Relaxed structures from a DFT study of O at the Σ7 (21-30)[0001] symmetric tilt grain boundary in hcp Ru

They can include metastable forms and reference structures, such as a clean host or a free molecule. Learned potentials proposed many of the starting structures, and made any amorphous part.

A periodic cell (ORu108), relaxed in r2SCAN with the first 16 atoms held:
109
Lattice="4.2623 7.1544 0 -4.2623 7.1544 0 0 0 24.4834" pbc="T T T"
Ru 1.066 2.713 0.559
Ru -1.065 4.311 0.594
Ru 1.066 9.867 0.559
Ru -1.065 11.465 0.594
Ru -3.196 7.284 0.99
Ru 1.066 7.285 0.99
Ru -1.065 8.839 1.774
Ru 3.197 8.84 1.774
Ru 1.066 2.329 22.514
Ru 1.066 9.484 22.514
Ru -1.065 6.449 23.426
Ru 3.197 6.448 23.426
Ru 1.066 4.989 23.677
Ru 1.066 12.144 23.677
Ru -1.065 8.812 23.876
Ru 3.197 8.812 23.876
Ru 1.07 4.818 2.06
Ru 1.071 11.972 2.059
Ru -1.059 6.302 2.33
Ru 3.203 6.303 2.331
Ru 1.072 2.241 3.121
Ru 1.072 9.395 3.12
Ru -1.057 3.79 3.291
Ru -1.057 10.944 3.29
Ru -3.186 6.851 3.822
Ru 1.077 6.85 3.822
Ru -1.055 8.368 4.273
Ru 3.209 8.366 4.277
Ru 1.079 4.299 4.762
Ru 1.078 11.454 4.761
Ru -1.052 5.84 5.025
Ru 3.211 5.839 5.02
Ru -3.179 8.887 5.722
Ru 1.082 8.887 5.72
Ru -1.049 3.266 5.969
Ru -1.048 10.419 5.971
Ru -3.178 6.352 6.504
Ru 1.081 6.356 6.503
Ru -1.046 7.871 6.895
Ru 3.218 7.881 6.901
Ru 1.082 3.798 7.423
Ru 1.087 10.955 7.42
Ru -1.043 5.337 7.667
Ru -1.046 12.481 7.655
Ru -3.168 8.399 8.369
Ru 1.089 8.4 8.362
Ru -1.046 2.774 8.645
Ru -1.045 9.942 8.631
Ru -3.167 5.834 9.101
Ru 1.091 5.843 9.106
Ru 3.238 7.355 9.505
Ru -1.06 7.354 9.563
Ru 1.088 3.28 10.118
Ru 1.094 10.452 10.117
Ru -1.03 11.981 10.239
Ru -1.041 4.795 10.264
Ru 1.218 7.917 11.048
Ru -3.26 7.877 11.142
Ru -1.038 2.229 11.381
Ru -1.064 9.426 11.363
Ru 1.157 5.436 11.621
Ru -3.208 5.501 11.645
O -0.645 7.491 11.631
Ru 1.062 2.839 12.844
Ru -1.056 4.445 12.802
Ru 1.087 10.012 12.844
Ru -1.058 11.588 12.807
Ru 3.154 7.002 13.249
Ru -1.212 6.928 13.472
Ru 1.056 5.463 14.014
Ru 1.015 12.573 14.04
Ru -1.079 2.343 14.333
Ru -1.071 9.498 14.343
Ru -3.231 8.006 14.648
Ru 1.052 7.998 14.628
Ru -1.087 4.93 15.369
Ru -1.094 12.062 15.391
Ru 1.042 3.374 15.562
Ru 1.055 10.518 15.57
Ru -1.088 7.463 16.133
Ru 3.177 7.46 16.104
Ru -3.227 5.946 16.542
Ru 1.046 5.947 16.54
Ru -1.08 2.853 17.038
Ru -1.083 10.006 17.033
Ru -3.215 8.471 17.301
Ru 1.045 8.468 17.296
Ru -1.083 5.424 17.993
Ru 3.18 5.427 17.999
Ru 1.05 3.892 18.245
Ru 1.053 11.046 18.244
Ru -1.079 7.965 18.789
Ru 3.183 7.961 18.774
Ru -3.209 6.441 19.179
Ru 1.052 6.44 19.177
Ru -1.076 3.367 19.699
Ru -1.076 10.52 19.698
Ru 1.054 1.837 19.927
Ru 1.057 8.991 19.925
Ru -1.074 5.912 20.65
Ru 3.188 5.912 20.65
Ru 1.057 4.385 20.925
Ru 1.058 11.539 20.925
Ru -1.071 8.472 21.358
Ru 3.19 8.469 21.357
Ru -3.203 6.957 21.805
Ru 1.059 6.957 21.805
Ru -1.07 3.9 22.409
Ru -1.069 11.056 22.408

A periodic cell (ORu108), relaxed in r2SCAN with the first 16 atoms held:
109
Lattice="4.2623 7.1544 0 -4.2623 7.1544 0 0 0 24.4834" pbc="T T T"
Ru 1.066 2.713 0.559
Ru -1.065 4.311 0.594
Ru 1.066 9.867 0.559
Ru -1.065 11.465 0.594
Ru -3.196 7.284 0.99
Ru 1.066 7.285 0.99
Ru -1.065 8.839 1.774
Ru 3.197 8.84 1.774
Ru 1.066 2.329 22.514
Ru 1.066 9.484 22.514
Ru -1.065 6.449 23.426
Ru 3.197 6.448 23.426
Ru 1.066 4.989 23.677
Ru 1.066 12.144 23.677
Ru -1.065 8.812 23.876
Ru 3.197 8.812 23.876
Ru 1.067 4.818 2.062
Ru 1.068 11.972 2.062
Ru -1.065 6.304 2.332
Ru 3.199 6.303 2.333
Ru 1.068 2.243 3.123
Ru 1.068 9.398 3.123
Ru -1.063 3.791 3.294
Ru -1.063 10.945 3.293
Ru -3.193 6.855 3.822
Ru 1.069 6.855 3.82
Ru -1.061 8.373 4.279
Ru 3.2 8.371 4.28
Ru 1.068 4.305 4.761
Ru 1.07 11.46 4.762
Ru -1.061 5.845 5.021
Ru 3.202 5.844 5.024
Ru -3.192 8.895 5.723
Ru 1.071 8.897 5.723
Ru -1.061 3.276 5.97
Ru -1.061 10.431 5.973
Ru -3.192 6.361 6.507
Ru 1.073 6.362 6.504
Ru -1.058 7.882 6.905
Ru 3.202 7.88 6.9
Ru 1.073 3.812 7.428
Ru 1.072 10.962 7.432
Ru -1.06 5.343 7.664
Ru -1.058 12.493 7.667
Ru -3.191 8.404 8.364
Ru 1.072 8.405 8.372
Ru -1.06 2.779 8.65
Ru -1.061 9.938 8.652
Ru -3.204 5.868 9.11
Ru 1.086 5.862 9.099
Ru -1.055 7.371 9.52
Ru 3.206 7.385 9.546
Ru 1.079 3.307 10.119
Ru 1.064 10.439 10.122
Ru -1.056 4.814 10.233
Ru -1.053 11.986 10.274
Ru 1.028 7.941 11.133
Ru -3.135 7.95 11.092
Ru -1.044 2.283 11.353
Ru -1.06 9.433 11.384
Ru -3.15 5.468 11.63
Ru 1.012 5.452 11.603
Ru 1.072 2.889 12.835
Ru -1.078 4.462 12.808
Ru 1.053 10.059 12.834
Ru -1.048 11.663 12.831
O 1.782 7.104 12.888
Ru 3.752 7.135 12.857
Ru -1.167 7.045 13.181
Ru -3.151 5.45 14.04
Ru 0.986 5.467 14.038
Ru -1.053 2.346 14.323
Ru -1.071 9.527 14.326
Ru -3.167 8.023 14.621
Ru 1.015 8.03 14.578
Ru -1.064 4.877 15.416
Ru -1.07 12.058 15.398
Ru 1.064 3.37 15.562
Ru 1.055 10.504 15.563
Ru -1.066 7.454 16.096
Ru 3.193 7.452 16.133
Ru -3.206 5.942 16.546
Ru 1.07 5.934 16.551
Ru -1.07 2.845 17.029
Ru -1.074 10.014 17.026
Ru -3.197 8.465 17.305
Ru 1.057 8.465 17.297
Ru -1.069 5.429 17.997
Ru 3.194 5.425 18
Ru 1.062 3.895 18.242
Ru 1.064 11.045 18.24
Ru -1.066 7.957 18.772
Ru 3.193 7.958 18.763
Ru -3.197 6.44 19.178
Ru 1.061 6.439 19.178
Ru -1.068 3.363 19.701
Ru -1.068 10.517 19.699
Ru 1.064 1.828 19.924
Ru 1.065 8.984 19.922
Ru -1.067 5.909 20.653
Ru 3.196 5.909 20.653
Ru 1.064 4.384 20.928
Ru 1.064 11.537 20.927
Ru -1.065 8.471 21.355
Ru 3.195 8.468 21.354
Ru -3.196 6.956 21.805
Ru 1.065 6.956 21.805
Ru -1.066 3.899 22.405
Ru -1.065 11.054 22.405

A periodic cell (ORu108), relaxed in r2SCAN with the first 16 atoms held:
109
Lattice="4.2623 7.1544 0 -4.2623 7.1544 0 0 0 24.4834" pbc="T T T"
Ru 1.066 2.713 0.559
Ru -1.065 4.311 0.594
Ru 1.066 9.867 0.559
Ru -1.065 11.465 0.594
Ru -3.196 7.284 0.99
Ru 1.066 7.285 0.99
Ru -1.065 8.839 1.774
Ru 3.197 8.84 1.774
Ru 1.066 2.329 22.514
Ru 1.066 9.484 22.514
Ru -1.065 6.449 23.426
Ru 3.197 6.448 23.426
Ru 1.066 4.989 23.677
Ru 1.066 12.144 23.677
Ru -1.065 8.812 23.876
Ru 3.197 8.812 23.876
Ru 1.072 4.814 2.062
Ru 1.073 11.968 2.062
Ru -1.058 6.299 2.334
Ru 3.205 6.3 2.334
Ru 1.073 2.231 3.123
Ru 1.074 9.386 3.122
Ru -1.054 3.783 3.293
Ru -1.055 10.938 3.292
Ru -3.184 6.842 3.826
Ru 1.081 6.842 3.825
Ru -1.052 8.357 4.278
Ru 3.214 8.357 4.28
Ru 1.082 4.288 4.764
Ru 1.082 11.443 4.764
Ru -1.048 5.829 5.025
Ru 3.214 5.828 5.024
Ru -3.174 8.875 5.73
Ru 1.086 8.876 5.72
Ru -1.046 3.256 5.976
Ru -1.045 10.408 5.973
Ru -3.174 6.334 6.505
Ru 1.083 6.341 6.503
Ru -1.039 7.854 6.905
Ru 3.223 7.859 6.902
Ru 1.091 3.783 7.428
Ru 1.087 10.944 7.428
Ru -1.039 5.316 7.664
Ru -1.037 12.472 7.664
Ru -3.16 8.373 8.376
Ru 1.1 8.385 8.362
Ru -1.031 2.753 8.65
Ru -1.04 9.909 8.648
Ru -3.164 5.835 9.102
Ru 1.099 5.84 9.104
Ru 3.245 7.347 9.526
Ru -1.04 7.368 9.587
Ru 1.087 3.242 10.118
Ru 1.092 10.419 10.131
Ru -1.055 4.756 10.249
Ru -1.028 11.939 10.251
Ru 1.181 7.973 11.002
Ru -3.182 7.889 11.197
Ru -1.02 2.222 11.408
Ru -1.069 9.441 11.388
Ru 1.093 5.357 11.602
Ru -3.203 5.489 11.635
O -0.281 6.823 11.595
Ru 1.079 2.883 12.842
Ru -1.102 4.433 12.836
Ru 1.057 10.004 12.834
Ru -1.051 11.611 12.827
Ru 3.169 7.042 13.219
Ru -1.238 7.014 13.362
Ru -3.239 5.47 14.038
Ru 1.052 5.491 14.014
Ru -1.098 2.357 14.328
Ru -1.078 9.512 14.339
Ru -3.243 8.026 14.637
Ru 1.036 8.007 14.618
Ru -1.092 4.945 15.379
Ru -1.099 12.087 15.387
Ru 1.035 3.397 15.559
Ru 1.041 10.545 15.567
Ru -1.096 7.478 16.115
Ru 3.17 7.476 16.1
Ru -3.23 5.959 16.543
Ru 1.037 5.962 16.543
Ru -1.089 2.874 17.026
Ru -1.091 10.027 17.028
Ru -3.221 8.491 17.294
Ru 1.042 8.487 17.289
Ru -1.089 5.441 17.994
Ru 3.173 5.439 17.999
Ru 1.045 3.905 18.242
Ru 1.047 11.059 18.241
Ru -1.084 7.976 18.779
Ru 3.178 7.974 18.768
Ru -3.214 6.452 19.178
Ru 1.048 6.45 19.177
Ru -1.08 3.376 19.697
Ru -1.08 10.53 19.698
Ru 1.05 1.846 19.923
Ru 1.052 9 19.921
Ru 3.185 5.919 20.65
Ru -1.078 5.919 20.652
Ru 1.054 4.392 20.925
Ru 1.055 11.546 20.925
Ru -1.074 8.478 21.353
Ru 3.187 8.478 21.353
Ru -3.207 6.962 21.805
Ru 1.057 6.962 21.803
Ru -1.072 3.902 22.406
Ru -1.071 11.057 22.405

A periodic cell (ORu108), relaxed in r2SCAN with the first 16 atoms held:
109
Lattice="4.2623 7.1544 0 -4.2623 7.1544 0 0 0 24.4834" pbc="T T T"
Ru 1.066 2.713 0.559
Ru -1.065 4.311 0.594
Ru 1.066 9.867 0.559
Ru -1.065 11.465 0.594
Ru -3.196 7.284 0.99
Ru 1.066 7.285 0.99
Ru -1.065 8.839 1.774
Ru 3.197 8.84 1.774
Ru 1.066 2.329 22.514
Ru 1.066 9.484 22.514
Ru -1.065 6.449 23.426
Ru 3.197 6.448 23.426
Ru 1.066 4.989 23.677
Ru 1.066 12.144 23.677
Ru -1.065 8.812 23.876
Ru 3.197 8.812 23.876
Ru 1.069 4.818 2.06
Ru 1.07 11.973 2.06
Ru -1.061 6.303 2.331
Ru 3.202 6.304 2.332
Ru 1.071 2.243 3.121
Ru 1.071 9.396 3.121
Ru -1.058 3.79 3.29
Ru -1.058 10.947 3.289
Ru -3.188 6.854 3.822
Ru 1.075 6.854 3.822
Ru -1.056 8.372 4.276
Ru 3.207 8.37 4.277
Ru 1.076 4.304 4.762
Ru 1.077 11.459 4.762
Ru -1.054 5.844 5.024
Ru 3.209 5.846 5.022
Ru -3.186 8.898 5.72
Ru 1.08 8.9 5.718
Ru -1.051 3.277 5.971
Ru -1.052 10.429 5.969
Ru -3.177 6.357 6.506
Ru 1.077 6.359 6.505
Ru -1.049 7.884 6.873
Ru 3.213 7.881 6.902
Ru 1.078 3.805 7.424
Ru 1.086 10.961 7.424
Ru -1.046 5.336 7.673
Ru -1.047 12.492 7.66
Ru -3.172 8.402 8.371
Ru 1.083 8.403 8.367
Ru -1.048 2.774 8.639
Ru -1.047 9.94 8.646
Ru -3.166 5.87 9.111
Ru 1.084 5.87 9.112
Ru -1.041 7.395 9.54
Ru 3.22 7.368 9.515
Ru 1.071 3.289 10.111
Ru 1.102 10.453 10.117
Ru -1.038 11.983 10.244
Ru -1.047 4.852 10.297
Ru 1.112 7.927 11.048
Ru -3.179 7.91 11.073
Ru -1.05 9.436 11.32
Ru -1.047 2.228 11.385
Ru 1.108 5.399 11.614
Ru -3.177 5.452 11.636
Ru -0.921 6.898 12.234
Ru 1.055 2.849 12.817
Ru 1.076 9.991 12.822
Ru -1.059 11.588 12.809
Ru -1.062 4.426 12.853
Ru 3.185 6.998 13.219
Ru 1.074 5.479 14.008
Ru 0.993 12.595 14.031
O -1.439 7.556 14.059
Ru -1.087 2.343 14.347
Ru -1.062 9.503 14.327
Ru -3.297 8 14.635
Ru 1.121 7.973 14.588
Ru -1.085 4.867 15.417
Ru -1.092 12.059 15.394
Ru 1.052 3.374 15.568
Ru 1.044 10.514 15.565
Ru -1.068 7.422 16.123
Ru 3.167 7.447 16.112
Ru -3.229 5.921 16.543
Ru 1.05 5.918 16.542
Ru -1.078 2.851 17.03
Ru -1.079 10.012 17.043
Ru -3.216 8.466 17.305
Ru 1.049 8.462 17.296
Ru -1.082 5.431 17.998
Ru 3.182 5.415 18.003
Ru 1.052 3.888 18.25
Ru 1.054 11.041 18.248
Ru -1.079 7.955 18.769
Ru 3.181 7.959 18.772
Ru -3.209 6.438 19.179
Ru 1.056 6.434 19.178
Ru -1.076 3.355 19.702
Ru -1.076 10.51 19.698
Ru 1.055 1.824 19.923
Ru 1.054 8.978 19.923
Ru -1.074 5.907 20.65
Ru 3.188 5.906 20.651
Ru 1.058 4.381 20.926
Ru 1.059 11.534 20.925
Ru -1.071 8.467 21.361
Ru 3.19 8.467 21.356
Ru -3.204 6.953 21.806
Ru 1.058 6.953 21.805
Ru -1.069 3.9 22.406
Ru -1.069 11.053 22.407

A periodic cell (ORu108), relaxed in r2SCAN with the first 16 atoms held:
109
Lattice="4.2623 7.1544 0 -4.2623 7.1544 0 0 0 24.4834" pbc="T T T"
Ru 1.066 2.713 0.559
Ru -1.065 4.311 0.594
Ru 1.066 9.867 0.559
Ru -1.065 11.465 0.594
Ru -3.196 7.284 0.99
Ru 1.066 7.285 0.99
Ru -1.065 8.839 1.774
Ru 3.197 8.84 1.774
Ru 1.066 2.329 22.514
Ru 1.066 9.484 22.514
Ru -1.065 6.449 23.426
Ru 3.197 6.448 23.426
Ru 1.066 4.989 23.677
Ru 1.066 12.144 23.677
Ru -1.065 8.812 23.876
Ru 3.197 8.812 23.876
Ru 1.06 4.822 2.062
Ru 1.06 11.976 2.061
Ru -1.074 6.307 2.332
Ru 3.189 6.308 2.332
Ru 1.058 2.251 3.123
Ru 1.058 9.405 3.123
Ru -1.077 3.797 3.292
Ru -1.076 10.952 3.292
Ru -3.211 6.864 3.822
Ru 1.053 6.864 3.823
Ru -1.08 8.382 4.282
Ru 3.181 8.382 4.281
Ru 1.048 4.318 4.763
Ru 1.049 11.47 4.764
Ru -1.084 5.856 5.025
Ru 3.179 5.857 5.024
Ru 1.044 1.758 5.723
Ru 1.047 8.912 5.725
Ru -1.087 3.291 5.976
Ru -1.087 10.444 5.971
Ru -3.218 6.376 6.506
Ru 1.037 6.373 6.506
Ru -1.09 7.9 6.884
Ru 3.171 7.898 6.908
Ru 1.034 3.825 7.429
Ru 1.04 10.978 7.43
Ru -1.096 5.357 7.673
Ru 3.167 5.354 7.662
Ru -3.226 8.429 8.374
Ru 1.029 8.426 8.379
Ru -1.098 2.8 8.65
Ru -1.099 9.965 8.651
Ru -3.227 5.891 9.114
Ru 1.023 5.891 9.107
Ru 3.161 7.393 9.527
Ru -1.105 7.417 9.563
Ru 1.016 3.323 10.121
Ru 1.04 10.473 10.115
Ru -1.098 4.874 10.287
Ru -1.112 12.013 10.256
Ru 1.025 7.929 11.089
Ru -3.263 7.964 11.056
Ru -1.09 9.459 11.335
Ru -1.108 2.25 11.399
Ru 1.029 5.489 11.636
Ru 1.017 12.599 11.617
Ru -1.281 6.984 12.338
Ru 1.073 2.891 12.828
Ru -1.106 4.426 12.822
Ru 1.043 10.009 12.833
Ru -1.074 11.62 12.805
Ru 3.26 7.058 13.094
Ru -3.199 5.485 14.012
Ru 1.096 5.412 14.052
O -0.306 6.871 14.092
Ru -1.021 2.329 14.326
Ru -1.07 9.523 14.309
Ru -3.174 7.984 14.522
Ru 1.15 8.053 14.672
Ru -1.046 4.843 15.424
Ru -1.032 12.021 15.395
Ru 1.086 3.333 15.57
Ru 1.085 10.501 15.552
Ru -1.038 7.446 16.102
Ru 3.241 7.439 16.081
Ru -3.171 5.924 16.541
Ru 1.106 5.921 16.559
Ru -1.035 2.842 17.024
Ru -1.043 9.99 17.029
Ru -3.167 8.45 17.285
Ru 1.103 8.46 17.305
Ru -1.044 5.412 18.004
Ru 3.226 5.415 18
Ru 1.089 3.879 18.245
Ru 1.084 11.038 18.242
Ru -1.044 7.943 18.757
Ru 3.221 7.945 18.77
Ru -3.179 6.423 19.178
Ru 1.083 6.431 19.18
Ru -1.05 3.351 19.697
Ru -1.049 10.506 19.698
Ru -3.178 8.971 19.917
Ru 1.083 8.971 19.924
Ru 3.21 5.901 20.649
Ru -1.052 5.903 20.651
Ru 1.078 4.376 20.926
Ru 1.079 11.532 20.924
Ru -1.055 8.462 21.356
Ru 3.21 8.464 21.353
Ru -3.185 6.95 21.803
Ru 1.078 6.951 21.805
Ru -1.058 3.898 22.406
Ru -1.058 11.053 22.405

A periodic cell (ORu108), relaxed in r2SCAN with the first 16 atoms held:
109
Lattice="4.2623 7.1544 0 -4.2623 7.1544 0 0 0 24.4834" pbc="T T T"
Ru 1.066 2.713 0.559
Ru -1.065 4.311 0.594
Ru 1.066 9.867 0.559
Ru -1.065 11.465 0.594
Ru -3.196 7.284 0.99
Ru 1.066 7.285 0.99
Ru -1.065 8.839 1.774
Ru 3.197 8.84 1.774
Ru 1.066 2.329 22.514
Ru 1.066 9.484 22.514
Ru -1.065 6.449 23.426
Ru 3.197 6.448 23.426
Ru 1.066 4.989 23.677
Ru 1.066 12.144 23.677
Ru -1.065 8.812 23.876
Ru 3.197 8.812 23.876
Ru 1.063 4.816 2.054
Ru 1.062 11.971 2.055
Ru -1.07 6.301 2.325
Ru 3.192 6.301 2.323
Ru 1.061 2.237 3.115
Ru 1.061 9.391 3.114
Ru -1.072 3.787 3.284
Ru -1.071 10.942 3.285
Ru -3.205 6.848 3.812
Ru 1.058 6.848 3.813
Ru -1.071 8.361 4.263
Ru 3.186 8.363 4.264
Ru 1.055 4.3 4.749
Ru 1.057 11.453 4.751
Ru -1.075 5.837 5.012
Ru 3.186 5.837 5.01
Ru -3.208 8.884 5.694
Ru 1.054 8.883 5.708
Ru -1.079 10.419 5.942
Ru -1.076 3.261 5.954
Ru -3.211 6.347 6.487
Ru 1.052 6.346 6.493
Ru -1.079 7.871 6.871
Ru 3.181 7.869 6.881
Ru 1.049 3.788 7.408
Ru 1.05 10.936 7.406
Ru -1.087 5.318 7.644
Ru -1.077 12.474 7.642
Ru -3.216 8.401 8.341
Ru 1.052 8.405 8.35
Ru -1.088 2.771 8.636
Ru -1.078 9.93 8.636
Ru 1.042 5.824 9.08
Ru -3.215 5.855 9.082
Ru -1.065 7.337 9.456
Ru 3.144 7.35 9.484
Ru 1.023 3.307 10.076
Ru 1.071 10.431 10.109
Ru -1.096 11.954 10.245
Ru -1.077 4.832 10.263
Ru -3.274 7.775 10.885
Ru 1.079 7.844 11.124
Ru -1.053 9.433 11.21
Ru -1.079 2.184 11.4
Ru -3.214 5.463 11.625
Ru 1.065 5.507 11.637
O -2.11 8.228 12.444
Ru -1.064 4.427 12.802
Ru 1.05 9.967 12.835
Ru -1.029 11.603 12.813
Ru 1.113 2.872 12.889
Ru 3.201 6.993 13.306
Ru -1.004 6.951 13.534
Ru -3.201 5.443 14.023
Ru 1.102 5.411 14.034
Ru -1.062 2.35 14.336
Ru -1.019 9.531 14.463
Ru -3.21 7.998 14.723
Ru 1.107 8.001 14.672
Ru -1.054 4.931 15.378
Ru -1.046 12.066 15.404
Ru 1.067 3.38 15.603
Ru 1.099 10.534 15.593
Ru 3.21 7.462 16.135
Ru -1.039 7.457 16.171
Ru 1.09 5.947 16.55
Ru -3.179 5.954 16.552
Ru -1.055 2.857 17.059
Ru -1.049 10.015 17.052
Ru -3.182 8.472 17.318
Ru 1.089 8.472 17.321
Ru -1.05 5.427 18.006
Ru 3.211 5.43 18.011
Ru 1.078 3.893 18.261
Ru 1.079 11.047 18.261
Ru -1.053 7.968 18.804
Ru 3.21 7.965 18.791
Ru -3.184 6.443 19.189
Ru 1.078 6.444 19.19
Ru -1.055 3.369 19.713
Ru -1.056 10.526 19.719
Ru 1.075 1.839 19.94
Ru 1.076 8.994 19.937
Ru -1.057 5.913 20.658
Ru 3.206 5.914 20.66
Ru 1.072 4.388 20.936
Ru 1.075 11.543 20.936
Ru -1.058 8.469 21.367
Ru 3.204 8.47 21.364
Ru -3.19 6.958 21.813
Ru 1.072 6.957 21.812
Ru -1.06 3.899 22.413
Ru -1.06 11.055 22.413

A periodic cell (ORu107), relaxed in r2SCAN with the first 16 atoms held:
108
Lattice="4.2623 7.1544 0 -4.2623 7.1544 0 0 0 24.4834" pbc="T T T"
Ru 1.066 2.713 0.559
Ru -1.065 4.311 0.594
Ru 1.066 9.867 0.559
Ru -1.065 11.465 0.594
Ru -3.196 7.284 0.99
Ru 1.066 7.285 0.99
Ru -1.065 8.839 1.774
Ru 3.197 8.84 1.774
Ru 1.066 2.329 22.514
Ru 1.066 9.484 22.514
Ru -1.065 6.449 23.426
Ru 3.197 6.448 23.426
Ru 1.066 4.989 23.677
Ru 1.066 12.144 23.677
Ru -1.065 8.812 23.876
Ru 3.197 8.812 23.876
Ru 1.065 4.806 2.08
Ru 1.065 11.961 2.077
Ru -1.065 6.295 2.355
Ru 3.193 6.295 2.356
Ru 1.064 2.221 3.138
Ru 1.063 9.374 3.138
Ru -1.068 3.772 3.312
Ru -1.067 10.926 3.311
Ru -3.2 6.831 3.85
Ru 1.062 6.829 3.857
Ru -1.067 8.343 4.298
Ru 3.193 8.343 4.296
Ru 1.063 4.27 4.794
Ru 1.062 11.428 4.789
Ru -1.063 5.816 5.057
Ru 3.189 5.816 5.055
Ru 1.061 8.848 5.756
Ru -3.201 8.858 5.753
Ru -1.07 3.233 6.001
Ru -1.07 10.388 6.003
Ru -3.2 6.319 6.529
Ru 1.061 6.313 6.577
Ru -1.075 7.836 6.944
Ru 3.193 7.839 6.946
Ru 1.059 3.753 7.473
Ru 1.063 10.916 7.464
Ru -1.068 5.287 7.689
Ru -1.074 12.444 7.692
Ru -3.197 8.38 8.441
Ru 1.055 8.352 8.432
Ru -1.078 2.737 8.692
Ru -1.074 9.894 8.689
Ru -3.19 5.809 9.107
Ru 1.048 5.794 9.196
Ru -1.063 7.311 9.596
Ru 3.187 7.31 9.554
Ru 1.057 3.215 10.177
Ru 1.057 10.355 10.172
Ru -1.074 4.783 10.324
Ru -1.061 11.931 10.285
Ru 1.032 7.759 11.19
Ru -3.211 7.868 11.226
Ru -1.079 2.16 11.431
Ru -1.057 9.307 11.445
Ru -3.205 5.505 11.607
O 1.92 6.144 12.101
Ru 1.041 2.871 12.823
Ru -1.115 4.456 12.753
Ru 1.058 10.041 12.845
Ru -1.044 11.61 12.761
Ru -1.096 7.065 13.213
Ru 3.235 7.065 13.345
Ru 1.036 5.487 13.818
Ru -3.181 5.49 14.007
Ru -1.063 2.358 14.312
Ru -1.057 9.548 14.297
Ru -3.157 8.048 14.578
Ru 1.049 8.043 14.599
Ru -1.043 4.953 15.323
Ru -1.059 12.097 15.343
Ru 1.064 3.42 15.501
Ru 1.068 10.561 15.538
Ru -1.066 7.484 16.069
Ru 3.203 7.485 16.055
Ru 1.071 5.965 16.424
Ru -3.19 5.967 16.509
Ru -1.055 2.889 16.999
Ru -1.068 10.038 16.998
Ru -3.194 8.502 17.26
Ru 1.07 8.49 17.259
Ru -1.053 5.453 17.948
Ru 3.191 5.454 17.952
Ru 1.069 3.916 18.209
Ru 1.07 11.072 18.216
Ru -1.062 7.985 18.743
Ru 3.199 7.984 18.749
Ru 1.068 6.46 19.142
Ru -3.195 6.458 19.15
Ru -1.064 3.384 19.674
Ru -1.065 10.539 19.673
Ru 1.069 1.855 19.9
Ru 1.067 9.006 19.901
Ru -1.062 5.924 20.623
Ru 3.197 5.924 20.624
Ru 1.067 4.394 20.904
Ru 1.067 11.55 20.908
Ru -1.064 8.486 21.337
Ru 3.199 8.487 21.336
Ru -3.196 6.963 21.786
Ru 1.067 6.964 21.782
Ru -1.064 3.908 22.395
Ru -1.065 11.062 22.395

A periodic cell (ORu108), relaxed in r2SCAN with the first 16 atoms held:
109
Lattice="4.2623 7.1544 0 -4.2623 7.1544 0 0 0 24.4834" pbc="T T T"
Ru 1.066 2.713 0.559
Ru -1.065 4.311 0.594
Ru 1.066 9.867 0.559
Ru -1.065 11.465 0.594
Ru -3.196 7.284 0.99
Ru 1.066 7.285 0.99
Ru -1.065 8.839 1.774
Ru 3.197 8.84 1.774
Ru 1.066 2.329 22.514
Ru 1.066 9.484 22.514
Ru -1.065 6.449 23.426
Ru 3.197 6.448 23.426
Ru 1.066 4.989 23.677
Ru 1.066 12.144 23.677
Ru -1.065 8.812 23.876
Ru 3.197 8.812 23.876
Ru 1.067 4.816 2.058
Ru 1.068 11.971 2.058
Ru -1.063 6.301 2.327
Ru 3.199 6.301 2.329
Ru 1.067 2.237 3.117
Ru 1.068 9.392 3.119
Ru -1.062 3.788 3.288
Ru -1.064 10.943 3.288
Ru -3.193 6.848 3.818
Ru 1.069 6.85 3.816
Ru -1.065 8.365 4.271
Ru 3.204 8.363 4.271
Ru 1.07 4.3 4.756
Ru 1.069 11.455 4.754
Ru -1.062 5.839 5.017
Ru 3.201 5.839 5.018
Ru -3.193 8.886 5.721
Ru 1.071 8.886 5.703
Ru -1.062 3.267 5.955
Ru -1.059 10.419 5.962
Ru -3.192 6.35 6.499
Ru 1.07 6.347 6.497
Ru -1.058 7.872 6.89
Ru 3.203 7.873 6.894
Ru 1.07 3.786 7.413
Ru 1.071 10.949 7.417
Ru -1.057 5.325 7.651
Ru -1.061 12.478 7.654
Ru -3.19 8.399 8.367
Ru 1.07 8.403 8.357
Ru -1.056 2.778 8.642
Ru -1.063 9.929 8.642
Ru -3.192 5.836 9.098
Ru 1.081 5.867 9.09
Ru -1.075 7.365 9.501
Ru 3.223 7.352 9.516
Ru 1.079 3.275 10.11
Ru 1.067 10.462 10.085
Ru -1.062 4.82 10.243
Ru -1.058 11.971 10.262
Ru 1.026 7.769 10.948
Ru -3.152 7.916 11.142
Ru -1.014 2.276 11.277
Ru -1.058 9.398 11.393
Ru 1.06 5.436 11.623
Ru -3.196 5.481 11.632
Ru 1.068 2.863 12.834
Ru -1.044 4.465 12.807
O 1.573 8.147 12.826
Ru 1.113 10.142 12.84
Ru -1.058 11.62 12.828
Ru 3.359 7.153 12.911
Ru -1.149 7.002 13.261
Ru -3.177 5.458 14.03
Ru 1.048 5.46 14.021
Ru -1.083 9.515 14.329
Ru -1.032 2.376 14.408
Ru -3.193 8.014 14.603
Ru 1.016 7.921 14.726
Ru -1.064 4.913 15.396
Ru -1.072 12.07 15.4
Ru 1.065 3.377 15.579
Ru 1.059 10.552 15.61
Ru -1.086 7.473 16.118
Ru 3.211 7.447 16.151
Ru -3.199 5.936 16.544
Ru 1.064 5.97 16.548
Ru -1.065 2.865 17.04
Ru -1.074 10.026 17.037
Ru -3.198 8.48 17.301
Ru 1.055 8.484 17.314
Ru -1.066 5.43 18.003
Ru 3.193 5.427 18.008
Ru 1.061 3.892 18.254
Ru 1.065 11.049 18.253
Ru -1.067 7.964 18.784
Ru 3.194 7.966 18.77
Ru -3.196 6.443 19.183
Ru 1.061 6.441 19.184
Ru -1.069 3.371 19.713
Ru -1.067 10.523 19.709
Ru 1.063 1.835 19.924
Ru 1.065 8.992 19.941
Ru -1.067 5.914 20.656
Ru 3.195 5.914 20.657
Ru 1.065 4.39 20.933
Ru 1.064 11.545 20.936
Ru -1.068 8.473 21.361
Ru 3.199 8.47 21.36
Ru -3.198 6.959 21.807
Ru 1.065 6.96 21.808
Ru -1.064 3.901 22.409
Ru -1.066 11.055 22.408
